Relaxed structures: monolayer PbI2 on Pb(111)

The learned potential PET-MAD placed the sheet on the contact. DFT then relaxed the sheet and the contact's outer planes.

The sheet on a slab of the contact (I14Pb55), relaxed in r2SCAN+rVV10:
69
Lattice="-2.2779 11.8361 0 -9.1115 -7.8908 0 0 0 30.0448" pbc="T T F"
Pb -7.973 -4.603 7.126
Pb -4.556 -3.945 7.126
Pb -6.834 -1.315 7.126
Pb -3.417 -0.658 7.126
Pb 0 0 7.126
Pb -9.111 1.315 7.126
Pb -5.695 1.973 7.126
Pb -2.278 2.63 7.126
Pb -7.973 4.603 7.126
Pb -4.556 5.26 7.126
Pb -1.139 5.918 7.126
Pb -3.417 8.548 7.126
Pb -7.593 -6.576 9.862
Pb -6.454 -3.288 9.862
Pb -3.037 -2.63 9.862
Pb -8.732 -0.658 9.862
Pb -5.315 0 9.862
Pb -1.898 0.658 9.862
Pb -7.593 2.63 9.862
Pb -4.176 3.288 9.862
Pb -0.759 3.945 9.862
Pb -6.454 5.918 9.862
Pb -3.037 6.576 9.862
Pb -1.898 9.863 9.862
Pb -6.074 -5.26 12.799
Pb -8.352 -2.63 12.799
Pb -4.935 -1.973 12.799
Pb -1.519 -1.315 12.799
Pb -7.213 0.658 12.799
Pb -3.796 1.315 12.799
Pb -0.38 1.973 12.799
Pb -9.491 3.288 12.799
Pb -6.074 3.945 12.799
Pb -2.658 4.603 12.799
Pb -4.935 7.233 12.799
Pb -1.519 7.891 12.799
Pb -7.975 -4.589 15.546
Pb -6.837 -1.306 15.547
Pb -3.405 -0.66 15.547
Pb -9.121 1.319 15.549
Pb -5.668 1.966 15.541
Pb -2.257 2.649 15.535
Pb -7.965 4.583 15.547
Pb -4.555 5.243 15.525
Pb -1.158 5.94 15.533
Pb -6.844 7.869 15.543
Pb -3.441 8.537 15.545
Pb -9.109 -7.885 15.551
I -9.346 -2.273 19.234
I -4.801 -2.262 19.216
I -7.079 1.679 19.221
I -2.53 1.669 19.233
I -9.357 5.628 19.217
I -4.802 5.632 19.249
I -2.516 9.573 19.222
Pb -9.356 -4.903 21.133
Pb -2.522 -0.96 21.13
Pb -7.073 -0.948 21.13
Pb -9.353 2.998 21.126
Pb -4.803 2.99 21.139
Pb -7.088 6.947 21.133
Pb -2.515 6.946 21.135
I -7.085 -3.579 23.022
I -9.349 0.371 23.018
I -4.795 0.36 23.023
I -0.244 0.358 23.018
I -7.081 4.314 23.018
I -2.522 4.309 23.017
I -4.8 8.249 23.02

The sheet on a slab of the contact (I14Pb67), relaxed in r2SCAN+rVV10:
81
Lattice="-2.2779 11.8361 0 -9.1115 -7.8908 0 0 0 32.8924" pbc="T T F"
Pb -6.074 -5.261 7.247
Pb -8.352 -2.63 7.247
Pb -4.935 -1.973 7.247
Pb -1.519 -1.315 7.247
Pb -7.213 0.658 7.247
Pb -3.796 1.315 7.247
Pb -0.38 1.973 7.247
Pb -9.491 3.288 7.247
Pb -6.074 3.945 7.247
Pb -2.658 4.603 7.247
Pb -4.935 7.233 7.247
Pb -1.519 7.891 7.247
Pb -7.973 -4.603 9.937
Pb -4.556 -3.945 9.937
Pb -6.834 -1.315 9.937
Pb -3.417 -0.658 9.937
Pb 0 0 9.937
Pb -9.111 1.315 9.937
Pb -5.695 1.973 9.937
Pb -2.278 2.63 9.937
Pb -7.973 4.603 9.937
Pb -4.556 5.26 9.937
Pb -1.139 5.918 9.937
Pb -3.417 8.548 9.937
Pb -7.593 -6.576 12.811
Pb -6.454 -3.288 12.811
Pb -3.037 -2.63 12.811
Pb -8.732 -0.658 12.811
Pb -5.315 0 12.811
Pb -1.898 0.658 12.811
Pb -7.593 2.63 12.811
Pb -4.176 3.288 12.811
Pb -0.759 3.945 12.811
Pb -6.454 5.918 12.811
Pb -3.037 6.576 12.811
Pb -1.898 9.863 12.811
Pb -6.074 -5.26 15.661
Pb -8.352 -2.63 15.661
Pb -4.935 -1.973 15.661
Pb -1.519 -1.315 15.661
Pb -7.213 0.658 15.661
Pb -3.796 1.315 15.661
Pb -0.38 1.973 15.661
Pb -9.491 3.288 15.661
Pb -6.074 3.945 15.661
Pb -2.658 4.603 15.661
Pb -4.935 7.233 15.661
Pb -1.519 7.891 15.661
Pb -6.825 7.874 18.343
Pb -3.422 8.561 18.34
Pb -7.967 -4.612 18.375
Pb -10.245 -1.959 18.368
Pb -6.839 -1.328 18.371
Pb -3.433 -0.669 18.353
Pb -0.012 0.007 18.365
Pb -9.116 1.327 18.371
Pb -5.692 1.967 18.377
Pb -2.276 2.63 18.382
Pb -7.958 4.6 18.37
Pb -4.533 5.265 18.355
I -9.766 -3.591 21.911
I -5.219 -3.575 21.946
I -7.484 0.363 21.916
I -2.922 0.367 21.931
I -9.758 4.304 21.918
I -5.221 4.292 21.93
I -2.92 8.24 21.952
Pb -7.501 -2.264 23.837
Pb -2.928 -2.266 23.85
Pb -9.754 1.68 23.841
Pb -5.21 1.667 23.839
Pb -0.645 1.678 23.831
Pb -7.489 5.619 23.843
Pb -2.931 5.604 23.841
I -7.486 -4.895 25.72
I -9.775 -0.954 25.722
I -5.214 -0.962 25.722
I -7.48 2.992 25.727
I -2.927 2.978 25.721
I -5.205 6.933 25.718
I -2.924 10.885 25.719
